Relaxed structures: F-43m ZnS(110) on P42/mnm ZnF2(110)

3 cells of ZnS(110) on 3 of ZnF2(110), with [1-1-2] along [1-10]; the film is strained by +1.0% and +0.7% in the plane and −0.5% along its normal. The learned potential PET-MAD placed the film on the substrate, for up to three pairs of terminations. DFT then relaxed up to 6 Å on each side of the interface, with the rest of the substrate held and the rest of the film rigid, and the same atoms of each slab alone.

The interface (72 F, 30 S and 66 Zn atoms), relaxed in r2SCAN+rVV10:
168
Lattice="0 6.6227 0 -9.3961 0 0 0 0 51.2" pbc="T T F"
F -9.395 6.622 6.699
F -6.263 6.622 6.699
F -3.131 6.622 6.699
Zn -7.828 0.003 7.836
Zn -4.696 0.003 7.836
Zn -1.564 0.003 7.836
F -7.826 2.089 7.855
F -4.694 2.089 7.855
F -1.562 2.089 7.855
F -7.828 4.542 7.867
F -4.696 4.542 7.867
F -1.564 4.542 7.867
Zn -9.392 3.315 8.07
Zn -6.26 3.315 8.07
Zn -3.128 3.315 8.07
F -6.264 0.009 9.271
F -3.132 0.009 9.271
F 0 0.009 9.271
F -6.263 3.308 10.035
F -3.131 3.308 10.035
F 0.001 3.308 10.035
Zn -9.395 -0.001 11.267
Zn -6.263 -0.001 11.267
Zn -3.131 -0.001 11.267
F -7.828 1.308 11.315
F -4.696 1.308 11.315
F -1.564 1.308 11.315
Zn -7.829 3.31 11.348
Zn -4.697 3.31 11.348
Zn -1.565 3.31 11.348
F -7.828 5.313 11.312
F -4.696 5.313 11.312
F -1.564 5.313 11.312
F -6.264 3.311 12.614
F -3.132 3.311 12.614
F 0 3.311 12.614
F -6.264 0 13.313
F -3.132 0 13.313
F 0 0 13.313
Zn -7.83 0 14.619
Zn -4.698 0 14.619
Zn -1.566 0 14.619
F -7.83 2.005 14.619
F -4.698 2.005 14.619
F -1.566 2.005 14.619
Zn -6.264 3.311 14.619
Zn -3.132 3.311 14.619
Zn 0 3.311 14.619
F -7.83 4.617 14.619
F -4.698 4.617 14.619
F -1.566 4.617 14.619
F -6.264 0 15.925
F -3.132 0 15.925
F 0 0 15.925
F -6.264 3.311 16.625
F -3.132 3.311 16.625
F 0 3.311 16.625
Zn -6.264 0 17.931
Zn -3.132 0 17.931
Zn 0 0 17.931
F -7.83 1.306 17.931
F -4.698 1.306 17.931
F -1.566 1.306 17.931
Zn -7.83 3.311 17.931
Zn -4.698 3.311 17.931
Zn -1.566 3.311 17.931
F -7.83 5.317 17.931
F -4.698 5.317 17.931
F -1.566 5.317 17.931
F -6.264 3.311 19.237
F -3.132 3.311 19.237
F 0 3.311 19.237
F -6.264 0 19.936
F -3.132 0 19.936
F 0 0 19.936
F -4.731 1.948 21.207
F -1.603 1.938 21.199
Zn -0.039 3.258 21.182
Zn -7.866 6.554 21.235
Zn -4.683 6.561 21.205
F -7.831 1.954 21.32
Zn -6.261 3.248 21.261
Zn -3.164 3.226 21.282
F -7.829 4.531 21.261
F -4.708 4.546 21.277
F -1.625 4.554 21.252
Zn -1.58 6.56 21.304
F -6.266 6.496 22.474
F -0.014 6.467 22.56
F -3.179 6.576 22.571
F -0.146 3.116 23.134
F -3.245 3.035 23.314
F -6.211 3.131 23.352
Zn -7.925 2.931 24.255
F -7.906 4.927 24.318
F -1.666 5.11 24.436
Zn -6.307 6.265 24.387
F -7.884 0.969 24.462
F -1.517 1.048 24.505
F -4.823 1.155 24.548
Zn -1.643 3.068 24.493
F -4.629 5.115 24.509
Zn -3.175 6.557 24.614
Zn -0.015 6.252 24.688
Zn -4.73 3.144 24.839
F -9.377 2.733 25.638
F -2.998 3.43 25.957
F -6.495 6.087 26.256
S -6.232 2.872 26.899
S -3.277 0.369 27.054
S -0.098 5.324 27.062
Zn -2.353 4.904 27.344
Zn -5.54 0.692 27.397
Zn -8.518 3.244 27.356
Zn -2.399 1.592 28.873
Zn -5.562 3.932 28.923
S -0.055 1.843 28.959
Zn -8.68 6.264 29.009
S -3.243 3.764 29.089
S -6.371 6.106 29.171
S -3.18 0.569 30.864
Zn -8.697 2.849 30.926
S -6.353 2.812 30.863
Zn -2.428 4.985 30.908
S -0.096 5.053 30.872
Zn -5.515 0.633 30.966
Zn -2.431 1.697 32.787
S -0.091 1.69 32.787
Zn -5.563 3.905 32.787
S -3.223 3.897 32.787
Zn -8.695 6.112 32.787
S -6.355 6.105 32.787
Zn -5.563 0.594 34.677
S -3.223 0.586 34.677
Zn -8.695 2.801 34.677
S -6.355 2.793 34.677
Zn -2.431 5.009 34.677
S -0.091 5.001 34.677
Zn -2.431 1.697 36.566
S -0.091 1.69 36.566
Zn -5.563 3.905 36.566
S -3.223 3.897 36.566
Zn -8.695 6.112 36.566
S -6.355 6.105 36.566
Zn -5.563 0.594 38.456
S -3.223 0.586 38.456
Zn -8.695 2.801 38.456
S -6.355 2.793 38.456
Zn -2.431 5.009 38.456
S -0.091 5.001 38.456
Zn -2.425 1.704 40.317
Zn -5.557 3.912 40.317
Zn -8.689 6.12 40.317
S -0.08 1.703 40.363
S -3.212 3.91 40.363
S -6.344 6.118 40.363
S -3.224 0.588 42.218
S -6.356 2.796 42.218
S -0.092 5.003 42.218
Zn -5.566 0.594 42.309
Zn -8.698 2.802 42.309
Zn -2.434 5.009 42.309
Zn -2.211 2.011 43.675
Zn -5.343 4.219 43.675
Zn -8.475 6.426 43.675
S -0.043 1.761 44.229
S -3.175 3.969 44.229
S -6.306 6.177 44.229

The strained slab of F-43m ZnS(110) alone (30 S and 30 Zn atoms), relaxed in r2SCAN+rVV10:
60
Lattice="0 6.6227 0 -9.3961 0 0 0 0 30.24" pbc="T T F"
S -3.399 0.294 6.512
S -6.53 2.501 6.512
S -0.266 4.71 6.511
Zn -5.566 0.545 7.067
Zn -8.698 2.753 7.067
Zn -2.433 4.961 7.066
Zn -2.657 1.334 8.433
Zn -5.789 3.542 8.434
Zn -8.92 5.749 8.433
S -0.314 1.327 8.526
S -3.447 3.535 8.526
S -6.578 5.743 8.528
Zn -5.78 0.238 10.425
S -3.436 0.236 10.381
Zn -8.913 2.446 10.424
S -6.568 2.443 10.381
Zn -2.648 4.653 10.425
S -0.305 4.651 10.381
Zn -2.657 1.331 12.287
S -0.317 1.323 12.287
Zn -5.789 3.538 12.287
S -3.449 3.53 12.287
Zn -8.921 5.746 12.287
S -6.581 5.738 12.287
Zn -5.789 0.227 14.176
S -3.449 0.219 14.177
Zn -8.921 2.434 14.176
S -6.581 2.427 14.177
Zn -2.657 4.642 14.176
S -0.317 4.634 14.177
Zn -2.657 1.331 16.066
S -0.317 1.323 16.066
Zn -5.789 3.538 16.066
S -3.449 3.53 16.066
Zn -8.921 5.746 16.066
S -6.581 5.738 16.066
Zn -5.789 0.227 17.956
S -3.449 0.219 17.956
Zn -8.921 2.434 17.956
S -6.581 2.427 17.956
Zn -2.657 4.642 17.956
S -0.317 4.634 17.956
Zn -2.65 1.338 19.817
Zn -5.782 3.545 19.817
Zn -8.914 5.753 19.817
S -0.306 1.336 19.862
S -3.438 3.544 19.862
S -6.57 5.751 19.862
S -3.449 0.222 21.718
S -6.581 2.429 21.718
S -0.317 4.637 21.718
Zn -5.791 0.228 21.809
Zn -8.923 2.435 21.809
Zn -2.659 4.643 21.809
Zn -2.437 1.645 23.175
Zn -5.569 3.852 23.175
Zn -8.701 6.06 23.175
S -0.268 1.395 23.729
S -3.4 3.602 23.729
S -6.532 5.81 23.729
